Relaxed surfaces of ReAu5Bi3Sb3As6 (P-3)

Miller indices refer to the conventional cell with roughly a = 9.3 Å, c = 11.1 Å. A slab's termination, or an adsorbate's site, needn't be the most stable one. Unless it was free, the lattice is the bulk crystal's, which may come from another functional.

A (10-11) slab (24 As, 20 Au, 12 Bi, 4 Re and 12 Sb atoms), relaxed in r2SCAN with the first 29 atoms held:
72
Lattice="9.3578 0 0 4.6789 13.6436 0 0 0 27.5532" pbc="T T F"
Au 9.333 12.972 11.447
Au 4.679 4.016 11.491
Au 9.358 4.016 11.491
Re 9.358 8.586 11.507
Au 4.703 8.704 11.534
Re 4.679 13.09 11.474
As 5.917 10.957 12.108
As 2.201 0.495 12.151
Sb 5.968 1.654 12.211
As 11.516 9.773 12.155
Sb 7.041 5.275 12.265
As 10.526 6.475 12.269
Bi 9.358 2.561 13.774
As 13.004 12.937 13.78
Bi 4.679 7.268 13.891
As 8.438 8.499 13.88
Bi 9.358 11.913 13.963
Sb 3.606 3.949 14.061
Au 11.668 10.621 14.632
Au 7.072 10.595 14.666
Au 2.339 1.609 14.75
Au 7.018 1.609 14.75
Au 2.286 6.267 14.835
Au 7.047 6.242 14.869
Sb 5.752 12.914 15.439
Bi 9.358 4.95 15.538
As 10.278 8.363 15.621
Bi 4.679 9.595 15.609
As 5.712 3.926 15.721
Bi 9.304 11.601 6.509
As 3.213 3.463 7.095
Sb 8.029 9.007 7.294
As 12.685 13.048 7.5
Au 6.704 1.427 8.255
Au 1.939 1.585 8.274
Au 2.588 5.441 8.417
Au 6.824 11.148 8.444
Bi 8.941 3.074 8.484
Au 11.283 11.245 8.494
Bi 5.086 8.907 8.634
Bi 4.278 0.074 8.685
Sb 5.372 3.791 8.665
Au 6.345 6.322 8.898
As 5.324 13.116 9.042
As 9.96 9.21 9.176
Bi 9.433 6.33 9.436
Sb 2.368 2.759 10.827
Sb 3.415 6.392 10.792
As 11.942 11.858 10.844
As 8.307 1.591 10.905
As 7.065 7.618 11.035
As 8.151 10.758 11.107
Bi 4.646 0.885 16.117
As 7.941 10.166 17.208
Sb 11.588 11.333 17.402
Sb 7.928 1.296 17.491
As 7.052 6.888 17.555
As 2.27 2.486 17.697
As 3.427 5.654 17.656
Re 4.616 3.478 17.753
Re 9.319 8.088 17.787
Au 4.602 12.555 17.947
Au 4.578 7.882 18.023
Au 9.173 3.595 18.078
Au 9.149 12.467 18.128
As 10.297 5.9 18.288
As 6.725 4.593 18.624
As 11.514 8.985 18.693
As 5.592 1.416 18.834
Sb 5.814 10.194 18.82
Sb 2.161 0.099 18.897
Bi 9.09 10.065 19.859

A (10-11) slab (24 As, 20 Au, 12 Bi, 4 Re and 12 Sb atoms), relaxed in r2SCAN with the first 31 atoms held:
72
Lattice="9.3578 0 0 4.6789 13.6436 0 0 0 26.0542" pbc="T T F"
Bi 9.358 3.083 10.511
Au 2.31 1.791 11.18
Au 7.072 1.766 11.214
Au 2.339 6.423 11.298
Au 7.018 6.423 11.298
Au 6.965 11.08 11.382
Au 11.726 11.055 11.416
Sb 5.752 4.084 11.987
Bi 4.679 9.763 12.085
Bi 4.679 0.765 12.157
As 5.599 13.177 12.168
Bi 9.358 5.472 12.275
As 10.391 8.739 12.269
As 8.189 1.558 13.78
Sb 2.317 2.757 13.784
Sb 3.39 6.379 13.837
As 7.156 7.537 13.897
As 8.12 10.719 13.94
As 11.879 11.903 13.894
Au 9.333 12.972 14.514
Re 4.679 13.09 14.542
Au 4.679 4.016 14.558
Au 9.358 4.016 14.558
Re 9.358 8.586 14.574
Au 4.703 8.704 14.602
As 2.201 0.495 15.219
As 11.516 9.773 15.222
As 5.917 10.957 15.176
Sb 5.968 1.654 15.279
Sb 7.041 5.275 15.332
As 10.526 6.475 15.336
As 3.972 6.677 7.35
Sb 8.46 11.581 7.346
Sb 7.341 8.026 7.377
As 12.158 12.868 7.462
As 2.833 3.542 7.561
As 8.55 2.266 7.832
Au 9.691 4.562 8.03
Au 5.016 0.254 8.102
Au 5.054 9.263 8.097
Au 9.641 9.217 8.168
Re 0.145 0.049 8.49
As 7.221 5.611 8.529
As 2.492 1.203 8.572
Re 4.836 4.607 8.566
Sb 10.935 6.844 8.573
Sb 12.007 10.451 8.63
As 6.107 2.452 8.673
As 6.1 11.573 8.66
Bi 4.68 7.206 10.074
Bi 9.356 12.041 10.35
As 3.55 4.164 10.541
Sb 8.228 8.777 10.614
As 13.101 13.32 10.568
As 13.235 13.03 16.936
As 8.809 8.863 16.976
Bi 9.567 2.997 17.237
Sb 3.882 4.052 17.27
Bi 4.982 7.831 17.287
Bi 9.643 12.37 17.327
Au 2.697 1.542 17.569
Au 7.541 6.649 17.649
Au 12.087 10.72 17.565
Au 7.248 10.829 17.572
Au 7.22 1.468 17.707
Au 2.542 6.482 17.708
As 10.809 8.688 18.485
Sb 5.985 12.983 18.618
As 6.094 3.546 18.715
Bi 9.614 5.482 19.018
Bi 4.879 10.166 19.275
Bi 4.783 1.195 19.427

A (10-10) slab (24 As, 20 Au, 12 Bi, 4 Re and 12 Sb atoms), relaxed in r2SCAN with the first 32 atoms held:
72
Lattice="9.3578 0 0 0 10.9759 0 0 0 30.1126" pbc="T T F"
As 1.238 5.95 11.863
As 8.325 8.536 12.032
As 6.837 5.026 12.604
Au 0.024 3.797 12.74
Re 4.679 3.686 12.788
Bi 4.679 7.821 12.788
Bi 4.679 10.791 12.788
As 2.478 2.44 12.866
Sb 1.073 9.503 13.381
Sb 8.069 1.473 13.506
Au 2.393 7.179 14.136
Au 6.989 7.179 14.093
As 5.847 2.44 14.655
As 3.759 5.026 14.749
Sb 2.362 1.473 15.364
Au 0 0 15.489
Au 4.679 0 15.489
Bi 0 4.042 15.489
Bi 0 6.934 15.489
Sb 6.996 9.503 15.614
As 5.599 5.95 16.23
As 3.51 8.536 16.323
Au 6.965 3.797 16.842
Au 2.369 3.797 16.885
Sb 1.289 9.503 17.472
Sb 8.285 1.473 17.597
As 6.88 8.536 18.112
Bi 4.679 0.185 18.19
Bi 4.679 3.155 18.19
Au 9.333 7.179 18.238
Re 4.679 7.29 18.19
As 2.521 5.95 18.374
Sb 7.609 1.877 6.991
Bi 4.886 3.347 7.178
Bi 3.478 6.34 7.493
Sb 2.834 10.269 7.534
Au 0.674 0.888 7.563
Au 5.392 0.494 7.738
As 8.346 8.378 8.105
As 0.312 5.352 8.526
Au 7.121 3.899 8.805
Au 2.564 4.012 8.844
Sb 6.162 9.369 9.195
As 2.302 8.054 9.287
Sb 3.464 1.524 9.57
Bi 0.02 10.288 9.858
Bi 0.146 2.893 9.972
Au 4.735 7.154 10.01
Re 0.004 7.293 10.176
As 7.115 5.979 10.303
As 5.729 2.351 10.967
As 3.54 5.146 11.197
Au 7.077 10.93 11.397
Au 2.132 0.216 11.593
As 1.045 2.375 18.931
As 8.105 5.09 19.061
Au 7.093 10.866 19.549
Au 2.236 0.045 19.591
As 5.842 5.916 19.922
As 3.615 8.617 20.112
As 2.31 5.034 20.659
As 7.216 2.435 20.833
Re 9.356 3.603 20.839
Au 4.754 3.755 20.881
Au 1.542 7.437 21.121
Bi 9.339 9.988 21.097
Au 7.188 7.56 21.41
Sb 3.483 1.445 21.625
Sb 5.591 9.704 21.591
As 9.009 5.86 21.734
As 1.585 3.017 22.681
Bi 8.725 1.441 22.93

A (0001) slab (24 As, 20 Au, 12 Bi, 4 Re and 12 Sb atoms), relaxed in r2SCAN with the first 30 atoms held:
72
Lattice="9.3578 0 0 0 16.2082 0 0 0 24.2085" pbc="T T F"
As 5.847 0.834 9.885
As 2.478 2.623 9.885
As 5.712 4.647 9.885
As 1.169 8.938 9.885
As 7.156 10.727 9.885
As 1.033 12.751 9.885
Bi 0 5.403 10.6
Bi 4.679 13.507 10.6
Re 4.679 2.701 11.131
Re 0 10.805 11.131
Au 0.024 2.749 11.242
Au 7.047 6.708 11.242
Au 2.286 6.751 11.242
Au 4.703 10.853 11.242
Au 2.369 14.813 11.242
Au 6.965 14.855 11.242
Bi 0 0 11.487
Bi 4.679 8.104 11.487
As 3.759 0.741 12.471
As 6.837 2.885 12.471
As 3.441 4.479 12.471
As 8.438 8.845 12.471
As 2.158 10.989 12.471
As 8.12 12.583 12.471
As 1.238 3.626 13.395
As 7.2 5.219 13.395
As 0.92 7.364 13.395
As 5.917 11.73 13.395
As 2.521 13.323 13.395
As 5.599 15.468 13.395
Bi 0.001 5.402 6.268
Bi 4.694 13.529 6.261
Au 0.005 0.009 7.865
Au 4.672 8.113 7.868
Au 1.664 4.143 8.024
Au 7.43 4.595 8.013
Au 0.267 7.467 8.023
Au 6.33 12.266 8.04
Au 4.951 15.614 7.992
Bi 4.667 2.716 8.063
Bi 0.003 10.794 8.079
Au 2.804 12.738 8.065
Sb 2.433 0.03 8.848
Sb 3.424 10.194 8.849
Sb 8.108 2.085 8.858
Sb 3.509 5.981 8.861
Sb 7.108 8.128 8.857
Sb 8.178 14.096 8.86
Au 7.011 1.441 14.5
Au 4.661 5.238 14.549
Au 6.986 9.606 14.575
Au 0.028 13.399 14.562
Bi 0.199 0.041 14.695
Au 2.66 1.452 14.713
Re 0.009 5.511 14.744
Bi 4.51 8.221 14.697
Au 1.967 9.474 14.686
Re 4.733 13.461 14.743
As 7.794 7.28 15.729
Bi 9.186 10.864 15.837
As 6.996 13.937 15.762
Bi 4.939 2.714 15.926
As 2.188 5.065 15.935
As 3.179 11.869 15.971
As 8.539 3.601 16.088
As 3.61 15.275 16.051
Sb 0.97 7.493 16.606
Sb 5.849 11.578 16.56
Sb 7.402 0.162 16.841
Sb 5.538 6.368 16.835
Sb 1.499 13.81 16.887
Sb 1.562 2.632 16.959

A (11-21) slab (36 As, 30 Au, 18 Bi, 6 Re and 18 Sb atoms), relaxed in r2SCAN with the first 44 atoms held:
108
Lattice="14.4236 0 0 -5.3168 13.4079 0 0 0 27.5777" pbc="T T F"
As 5.822 6.851 11.519
Au 7.589 4.642 11.637
Bi 9.248 6.781 11.564
As 8.008 9.975 11.644
As 4.686 10.102 11.622
Au -2.281 11.346 11.637
As 1.853 12.717 11.63
As 5.176 12.59 11.651
As 9.356 2.433 11.755
Au 11.98 3.296 12.251
Au 2.161 10.016 12.327
As 0.143 4.286 12.831
Bi 3.67 4.038 12.874
As -1.094 7.369 12.959
Au 1.683 2.18 13.103
As 2.346 7.308 13.124
Re 6.302 8.782 13.082
Bi 14.384 0.027 13.222
Sb -0.465 9.961 13.232
Sb 10.185 10.127 13.201
Sb 3.447 0.056 13.4
Au 6.071 0.775 13.789
Au 10.625 7.479 13.789
Sb 8.695 1.494 14.177
Sb 7.29 4.996 14.345
Bi 12.182 1.522 14.356
Sb 11.064 4.83 14.377
Re 0.524 6.175 14.496
As 4.479 7.65 14.454
Au 5.143 12.777 14.474
As 7.92 7.588 14.619
As 6.683 10.672 14.746
Bi 3.155 10.919 14.704
Au 4.665 4.941 15.251
Au 9.269 11.662 15.327
As -2.531 12.524 15.823
As 4.973 2.24 15.948
As 1.65 2.367 15.926
Au 9.107 3.611 15.941
As -1.183 4.982 15.934
Au -0.763 10.315 15.941
As 2.14 4.856 15.955
Bi -2.422 8.176 16.014
As 1.004 8.106 16.059
Bi 0.907 1.211 7.218
As -1.355 10.415 7.347
As 1.795 3.77 7.521
Au -2.576 12.547 7.79
As 12.606 4.02 7.879
Bi 3.628 7.247 8.14
Au 0.897 11.036 8.246
As 8.159 1.924 8.277
Au 10.21 3.424 8.328
Bi 7.508 10.75 8.587
As 10.888 0.969 8.788
As 3.185 11.874 8.824
Sb 4.095 4.291 8.914
Sb 7.597 4.473 8.91
Sb 6.44 7.74 8.96
Au 4.82 9.998 9.041
Re 0.021 3.178 9.135
Sb -2.308 9.3 9.574
Au 9.447 9.007 9.733
Au 4 1.679 9.796
Bi 1.537 8.759 9.866
Sb -4.147 12.668 10.02
Sb -0.41 12.554 10.068
Re 8.865 0.447 10.244
As 12.745 1.661 10.243
Bi 11.601 5.285 10.256
Au -0.746 7.194 10.293
As 1.585 1.827 10.546
As 0.721 5.102 10.543
Au 3.195 6.025 10.935
Au 7.659 12.533 10.919
Bi 6.428 2.092 11.089
Bi 0.932 12.482 15.965
Au 3.631 8.978 16.572
Au -0.852 2.404 16.701
As 6.132 9.987 17.086
Bi 9.627 9.589 17.228
As 5.04 13.322 17.212
Re 3.335 1.018 17.277
Au 7.453 7.827 17.318
As 8.349 13.149 17.278
Sb 7.267 2.407 17.503
Sb 11.001 2.516 17.693
Au 11.507 5.786 17.662
Bi 4.881 6.755 17.813
Sb 8.834 5.619 17.936
Au 2.526 13.271 18.237
Sb 0.201 6.86 18.411
Au 2.191 5.068 18.541
As 1.302 0.203 18.604
Re 6.543 11.876 18.572
As -0.219 13.252 18.569
Sb -1.022 10.711 18.69
Sb 2.988 10.595 18.764
As 3.024 2.691 19.122
Au 4.948 4.287 19.196
Au -3.587 11.148 19.276
Bi 0.273 2.701 19.423
As 7.352 4.006 19.597
Au 0.941 9.146 19.566
As 8.402 11.128 19.771
Bi 9.993 0.013 20.205
Bi 2.839 7.172 20.273
As 5.08 10.744 20.344

A (10-12) slab (36 As, 30 Au, 18 Bi, 6 Re and 18 Sb atoms), relaxed in r2SCAN with the first 42 atoms held:
108
Lattice="9.3578 0 0 0 19.5749 0 0 0 28.6954" pbc="T T F"
As 7.2 13.812 11.804
Sb 5.752 0.364 11.946
Au 2.339 2.799 12.076
Au 7.018 2.799 12.076
Sb 8.285 5.235 12.205
As 6.837 11.361 12.347
Bi 0 1.577 12.68
As 1.238 12.493 12.698
Au 4.655 14.614 12.745
Re 0 14.716 12.811
As 8.189 16.96 12.795
Bi 0 8.421 13.15
Sb 2.317 18.09 13.198
As 3.759 9.585 13.55
Au 2.369 7.128 13.73
Au 6.965 7.163 13.706
As 1.033 4.66 13.762
As 2.201 15.479 13.798
Bi 4.679 5.687 13.93
Sb 5.968 16.551 14.24
Au 0 19.019 14.348
Au 4.679 19.019 14.348
Sb 3.39 1.912 14.455
Bi 4.679 12.777 14.765
As 7.156 2.984 14.897
As 8.325 13.803 14.933
Au 2.393 11.3 14.989
Au 6.989 11.335 14.965
As 5.599 8.878 15.146
Sb 7.041 0.373 15.497
Bi 0 10.043 15.545
As 1.169 1.503 15.9
Re 0 3.748 15.885
Au 4.703 3.849 15.95
As 8.12 5.97 15.998
Bi 0 16.886 16.016
As 2.521 7.102 16.348
Sb 1.073 13.229 16.49
Au 2.339 15.664 16.62
Au 7.018 15.664 16.62
Sb 3.606 18.099 16.749
As 2.158 4.651 16.891
Sb 9.028 9.498 6.846
Sb 3.479 12.458 7.478
As 2.63 1.596 7.724
Bi 4.616 15.26 7.726
As 3.791 3.679 7.765
Au 6.982 10.767 7.898
Au 1.839 10.305 8.091
As 5.849 19.425 8.518
Au 0.195 2.194 8.688
Sb 7.128 5.462 8.675
Bi 4.604 9.105 8.708
Bi 9.232 12.384 8.951
As 8.116 16.166 9.078
Re 4.73 1.752 9.161
Au 2.214 14.087 9.195
As 7.086 2.866 9.326
As 5.346 11.977 9.328
Au 6.657 14.15 9.373
Sb 1.733 4.15 9.589
Sb 8.329 8.774 9.67
Au 0.04 6.295 9.932
Au 4.942 6.49 9.907
Bi 9.217 19.414 10.061
As 2.402 9.828 10.542
As 0.693 15.575 10.543
Bi 4.484 16.416 10.545
Au 2.055 17.829 10.502
Au 6.926 17.888 10.58
As 3.328 0.679 10.805
Sb 2.444 7.164 10.89
Bi 4.689 4.019 11.15
As 6.077 8.449 11.29
Re 4.674 10.464 11.337
Au -0.001 10.701 11.32
As 3.437 12.675 11.615
As 5.873 5.851 17.035
Re 4.628 8.013 17.328
As 3.205 10.04 17.346
Au 9.354 7.797 17.366
Bi 4.679 14.473 17.544
Sb 6.898 11.214 17.783
As 6.029 17.802 17.894
Au 2.49 0.597 18.153
Au 7.274 0.755 18.202
As 8.777 2.901 18.178
Bi 4.856 2.23 18.272
As 6.854 8.624 18.435
Bi 0.115 18.688 18.609
Au 4.4 11.963 18.687
Au 9.328 12.062 18.732
Au 7.629 5.106 18.873
Sb 1.169 9.597 19.087
Sb 7.64 14.252 19.101
As 2.248 15.593 19.324
Au 2.564 4.414 19.361
As 3.81 6.675 19.386
Re 4.614 16.707 19.52
As 1.31 2.294 19.674
Bi 0.614 6.479 19.853
Sb 2.233 12.978 19.945
Au 9.135 16.285 19.922
Bi 4.607 9.318 19.968
As 3.447 18.563 20.191
Bi 5.344 4.577 20.417
As 5.555 14.769 20.904
As 6.724 16.843 20.935

A (20-21) slab (36 As, 30 Au, 18 Bi, 6 Re and 18 Sb atoms), relaxed in r2SCAN with the first 36 atoms held:
108
Lattice="9.3578 0 0 4.6789 23.4 0 0 0 25.3537" pbc="T T F"
As 7.156 10.687 11.061
Bi 4.679 3.699 11.277
Sb 3.39 9.558 11.326
As 5.917 14.328 11.336
Re 9.358 11.883 11.419
Au 4.703 12.004 11.413
Sb 8.285 21.245 11.363
Au 2.286 0.286 11.46
Au 7.047 0.272 11.5
Bi 4.679 19.832 11.474
As 0.92 2.519 11.631
As 11.516 13.204 11.711
Sb 2.317 6.065 12.284
As 3.646 16.695 12.39
Bi 4.679 22.617 12.502
As 8.189 4.912 12.614
Au 4.679 7.49 12.677
Au 9.358 7.49 12.677
As 10.526 10.068 12.739
Au 7.018 19.19 12.677
Au 11.697 19.19 12.677
Bi 9.358 15.763 12.851
As 10.391 21.685 12.964
Sb 7.041 8.915 13.07
As 7.2 1.776 13.643
As 8.438 12.461 13.723
Au 4.655 2.976 13.941
Re 9.358 3.097 13.935
Au 7.072 14.694 13.893
Au 11.668 14.708 13.854
Bi 9.358 18.548 13.88
As 3.441 0.652 14.017
Sb 5.968 5.422 14.027
Sb 5.752 17.135 13.99
Bi 4.679 11.281 14.077
As 2.201 4.293 14.292
As 7.529 0.582 6.916
Bi 4.495 8.25 7.326
Sb 8.144 11.025 7.353
Bi 8.292 15.929 7.492
Sb 8.696 22.909 7.535
Au 5.454 1.981 7.69
As 1.378 2.896 7.78
As 6.045 4.404 7.855
Au 7.043 13.452 7.968
As 4.656 14.661 8.13
Sb 7.4 19.233 8.069
Re 9.336 1.152 8.311
Au 11.898 13.093 8.315
Bi 9.284 5.393 8.482
As 4.016 5.704 8.498
Bi 4.988 11.562 8.595
Au 2.446 9.516 8.699
Au 5.091 20.561 8.692
As 6.264 22.829 8.814
Au 6.803 9.114 8.853
Au 9.61 20.747 8.913
Sb 12.097 22.133 9.007
As 10.127 11.458 9.077
As 3.89 18.235 9.093
As 6.955 17.079 9.588
Bi 9.438 8.187 9.782
As 11.774 15.007 9.971
Au 2.122 4.363 10.066
Sb 5.755 6.894 10.15
Re 4.657 16.135 10.131
Au 9.448 16.179 10.086
Sb 10.773 18.619 10.103
Bi 4.669 0.92 10.223
As 8.322 2.14 10.218
Au 7.212 4.523 10.206
As 8.216 13.825 10.453
As 1.141 1.155 14.901
Au 2.146 10.457 15.147
As 10.393 12.84 15.136
Bi 4.689 14.06 15.13
Sb 3.603 8.086 15.204
Re 9.379 22.245 15.223
Au 7.236 10.617 15.288
Sb 12.621 19.761 15.251
Au 4.588 22.201 15.268
As 11.62 23.373 15.383
Bi 9.278 6.793 15.572
As 7.081 21.301 15.765
As 8.588 3.522 16.277
Sb 11.297 16.247 16.346
As 10.147 20.145 16.26
Au 4.426 17.633 16.441
Au 2.554 5.866 16.501
As 7.772 15.551 16.54
Au 6.912 5.464 16.655
Au 8.945 17.819 16.662
Bi 4.37 3.418 16.759
As 5.342 9.276 16.855
Bi 9.432 9.587 16.871
Au 6.817 1.887 17.038
Re 9.379 13.828 17.042
As 4.701 0.319 17.223
Sb 6.637 19.147 17.285
Au 2.315 1.528 17.386
As 3.313 10.576 17.499
As 7.979 12.084 17.574
Au 3.904 12.999 17.664
Sb 5.341 15.471 17.819
Bi 5.745 22.451 17.861
Sb 1.214 3.955 18
Bi 4.863 6.73 18.028
As 11.187 14.398 18.438

A (2-1-11) slab (36 As, 30 Au, 18 Bi, 6 Re and 18 Sb atoms), relaxed in r2SCAN with the first 42 atoms held:
108
Lattice="14.4236 0 0 5.3168 13.4079 0 0 0 27.4324" pbc="T T F"
As 7.932 9.566 11.319
As 5.745 12.691 11.444
Au 9.87 1.806 11.564
Au 5.317 8.51 11.564
As 4.888 4.328 11.684
As 17.125 7.453 11.809
Bi 13.629 9.257 12.131
Sb 8.777 5.81 12.162
Au 12.279 11.663 12.205
Re 2.512 4.972 12.271
Bi 5.952 0.777 12.479
As 2.296 2.454 12.592
As 10.879 4.219 12.648
As 14.516 5.477 12.884
Au 14.293 1.547 13.004
Au 9.689 8.268 13.08
Sb 4.934 10.751 13.108
Sb 11.672 0.68 13.307
As 8.544 12.112 13.368
Bi 8.211 2.312 13.644
Au 6.835 4.642 13.716
Au 16.705 11.346 13.716
Bi 5.458 6.973 13.789
Sb 16.421 8.605 14.126
As 10.442 10.58 14.064
Sb 14.052 11.941 14.325
Au 3.98 1.016 14.353
Au 13.8 7.737 14.429
As 13.577 3.808 14.548
As 2.79 5.066 14.784
As 11.373 6.83 14.841
Bi 7.717 8.507 14.953
Re 11.157 4.313 15.162
Au 6.707 11.029 15.228
Bi 0.04 0.027 15.301
Sb 4.892 3.474 15.27
As 10.967 1.832 15.623
As 8.781 4.956 15.748
Au 8.352 0.775 15.868
Au 3.799 7.479 15.868
As 13.241 10.001 15.988
As 11.054 13.126 16.113
Bi 11.359 2.503 7.121
As 8.674 1.727 7.349
As 12.716 10.997 7.363
Au 8.493 10.455 7.522
Bi 15.284 10.214 7.71
Sb 14.588 0.43 7.81
Bi 3.645 5.493 7.914
As 16.226 12.941 7.925
As 7.922 12.731 8.313
Re 13.8 12.878 8.381
Sb 11.115 5.184 8.621
Au 11.014 9.77 8.711
As 6.166 0.171 8.894
Sb 8.745 8.253 9.02
Bi 6.111 10.673 9.186
Au 0.989 2.471 9.288
As 14.457 6.414 9.324
Au 3.667 7.875 9.25
Au 8.512 5.554 9.427
Sb 8.117 2.91 9.632
Au 18.222 12.628 9.61
As 16.221 4.786 9.893
Sb 5.802 6.117 9.889
Bi 12.506 2.444 9.95
Au 15.567 8.676 10.11
Au 5.459 2.278 10.167
As 10.47 11.786 10.334
As 3.03 1.245 10.584
As 14.255 12.772 10.736
Bi 11.375 7.826 10.816
Re 8.07 12.094 10.885
Au 12.748 5.271 11.011
Sb 16.399 11.177 10.98
Au 15.342 3.966 16.414
Sb 16.989 11.435 16.461
Bi 2.311 1.478 16.612
Re 10.901 10.6 16.559
As 4.717 9.866 16.737
As 10.511 8.108 16.781
Bi 15.052 6.767 17.038
As 8.524 10.972 17.127
Au 12.559 0.539 17.32
Au 8.176 7.003 17.288
Sb 7.66 3.046 17.357
As 11.893 4.461 17.514
Au 15.093 10.065 17.81
Sb 5.398 6.33 17.92
Au 4.976 3.603 18.002
As 13.653 2.829 18.099
Au 12.511 6.75 18.286
Bi 9.814 0.476 18.358
Sb 5.09 0.856 18.509
As 7.551 9.194 18.546
Bi 12.367 11.862 18.643
Au 8.051 12.98 18.703
Au 10.046 3.243 18.751
Sb 2.416 4.32 18.759
Au 17.085 7.06 18.966
As 10.994 9.414 18.95
Re 5.307 9.941 19.043
As 18.624 12.275 19.362
Bi 8.097 5.231 19.461
Sb 13.595 8.769 19.647
Bi 16.975 9.781 19.979
As 6.391 11.858 20.146
As 4.83 7.802 20.159

A (01-11) slab (24 As, 20 Au, 12 Bi, 4 Re and 12 Sb atoms), relaxed in r2SCAN with the first 28 atoms held:
72
Lattice="9.3578 0 0 -4.6789 13.6436 0 0 0 27.4018" pbc="T T F"
Au -2.339 7.221 11.495
Au 2.339 7.221 11.495
As 0.92 1.211 11.816
As 2.201 4.409 11.795
Sb -1.289 9.634 12.285
Bi 0 12.879 12.354
Re 0 3.453 12.598
As -3.51 11.095 12.634
Au 4.655 3.392 12.702
Bi 4.679 7.874 12.692
As -1.033 5.611 13.423
As 7.2 2.484 13.541
Au -2.393 13.486 13.588
Au 2.369 13.511 13.622
Sb 2.362 10.738 13.78
Sb 1.073 7.191 13.934
Bi 4.679 5.485 14.455
As 3.441 2.18 14.686
As 1.238 3.431 14.823
Au 0 9.627 14.755
Au 4.679 9.627 14.755
Bi 0 0.126 15.054
Sb -1.073 12.064 15.576
Sb -2.362 8.517 15.73
Au 6.989 5.744 15.887
Au 2.393 5.769 15.921
As 6.837 3.127 15.968
As 5.712 0 16.087
Sb 7.021 5.143 7.129
Bi 0.139 0.054 7.23
Sb 6.111 2.488 7.264
Bi -1.547 9.779 8.149
As 0.696 12.031 8.255
Au -0.103 4.697 8.519
Au 4.714 4.652 8.485
As 3.148 12.115 8.698
Sb 3.651 7.105 9.067
As -3.152 12.145 9.097
Sb 2.296 3.701 9.218
Au 7.656 1.129 9.306
Au 1.889 1.036 9.409
Bi 4.721 0.736 9.599
Bi -0.109 7.292 9.718
As 5.549 8.992 9.725
Au 0.134 10.601 10.254
As -1.124 3.325 10.485
Re 4.489 11.073 10.603
Sb 6.014 4.764 10.833
As 2.419 9.953 11.219
As 3.73 13.363 11.357
As 3.36 8.131 16.61
Au -0.038 2.357 16.8
Re 4.568 2.018 16.993
Sb 1.368 9.818 17.09
Bi 4.752 10.965 17.361
As 3.801 4.319 17.53
As 2.464 0.996 17.642
Bi -0.02 5.716 17.557
Au 2.333 12.234 17.745
As 5.611 5.978 18.102
Au -2.003 11.784 18.098
As -2.142 9.173 18.447
Re 4.905 8.279 18.477
Sb 8.214 0.802 18.823
Au 0.208 8.248 18.93
As 6.013 2.34 19.101
Bi 0.042 13.506 19.101
Au 7.324 4.581 19.261
Au 2.481 5.091 19.541
Bi 0.4 3.26 19.657
As 2.632 7.577 19.677
As 4.306 8.918 20.676

A (01-12) slab (36 As, 30 Au, 18 Bi, 6 Re and 18 Sb atoms), relaxed in r2SCAN with the first 36 atoms held:
108
Lattice="9.3578 0 0 0 19.5749 0 0 0 28.0803" pbc="T T F"
Sb 2.362 14.143 11.804
As 2.158 0.985 11.859
Bi 4.679 4.444 11.896
As 2.201 7.514 12.041
Bi 4.679 17.426 11.996
Au 4.703 0.409 12.952
As 1.033 17.651 13.012
Re 0 0.386 13.071
As 8.438 2.761 13.061
As 0.92 4.505 13.126
Re 0 6.88 13.116
Sb 1.073 10.849 13.131
Au 0 13.421 13.093
Au 4.679 13.421 13.093
Sb 8.285 15.992 13.056
Au 4.655 6.858 13.235
As 8.325 9.19 13.175
As 7.156 19.327 14.146
Bi 4.679 9.415 14.191
Bi 4.679 2.822 14.291
As 7.2 6.281 14.328
Sb 6.996 12.698 14.383
Bi 4.679 15.761 14.455
As 1.169 1.233 15.149
As 1.238 7.601 15.222
Au 2.286 3.805 15.253
Au 7.047 3.84 15.276
Sb 3.39 19.314 15.306
Sb 1.289 14.237 15.425
Au 2.339 16.776 15.366
Au 7.018 16.776 15.366
As 3.441 6.376 15.509
Au 6.989 10.136 15.455
Au 2.393 10.171 15.478
As 3.51 12.743 15.582
Bi 0 17.79 16.276
Bi 7.529 17.546 6.794
Sb 6.892 6.47 7.25
As 4.232 11.369 7.341
As 6.893 13.435 7.746
As 7.032 0.465 7.859
Bi 6.776 10.707 7.967
Sb 3.158 9.104 8.396
As 3.7 2.363 8.51
Sb 5.812 4.175 8.572
As 3.789 15.465 8.615
Au 4.597 6.711 8.747
As 5.535 17.415 8.668
Au 9.093 6.186 8.785
Au 9.333 13.446 8.766
Au 0.037 0.198 8.937
Bi 0.149 8.981 8.872
Re 4.718 13.309 8.948
Re 4.848 0.36 8.965
Bi 0.026 3.178 9.107
Bi 9.297 16.257 9.069
As 2.287 12.624 9.616
Sb 2.236 5.911 9.827
As 2.48 19.222 9.764
Au 2.308 16.746 10.662
Au 7.085 16.774 10.747
Au 2.191 9.962 10.813
As 6.022 1.096 10.866
Au 2.243 3.385 10.872
Au 7.208 3.59 10.921
Sb 5.924 7.701 10.932
Au 7.297 10.004 10.889
Sb 8.052 12.581 10.923
As 5.946 14.194 10.855
As 8.104 19.3 11.092
As 8.081 6.109 11.229
Bi 4.699 11.268 11.198
Sb 7.083 1.349 16.343
As 6.842 7.662 16.367
As 6.954 14.221 16.552
Bi 9.339 4.289 16.864
Bi 0 10.523 17.012
Au 9.301 7.116 17.359
As 3.886 9.358 17.424
Au 4.664 0.668 17.531
Au 0.182 1.047 17.524
As 5.567 4.676 17.485
As 5.674 11.067 17.619
Au 0.071 13.352 17.623
Sb 5.795 17.708 17.594
Sb 3.377 3.134 17.675
Re 4.606 7.001 17.659
Re 4.841 13.391 17.744
Au 2.625 17.371 18.313
As 2.63 12.892 18.48
As 2.345 6.73 18.633
As 4.415 15.64 18.771
Bi 0.258 15.944 18.872
Sb 2.337 0.343 19.094
Au 2.296 10.531 19.111
Au 7.266 10.056 19.304
Au 6.865 3.534 19.417
As 7.577 18.528 19.374
Au 1.567 4.457 19.453
As 6.174 7.76 19.488
Sb 8.275 5.959 19.702
As 8.39 12.285 19.713
As 6.331 13.602 19.741
Au 6.911 16.04 19.848
Bi 0.383 8.736 19.931
Sb 5.844 1.04 19.985
Bi 9.325 2.275 20.071
Bi 4.551 5.582 20.169
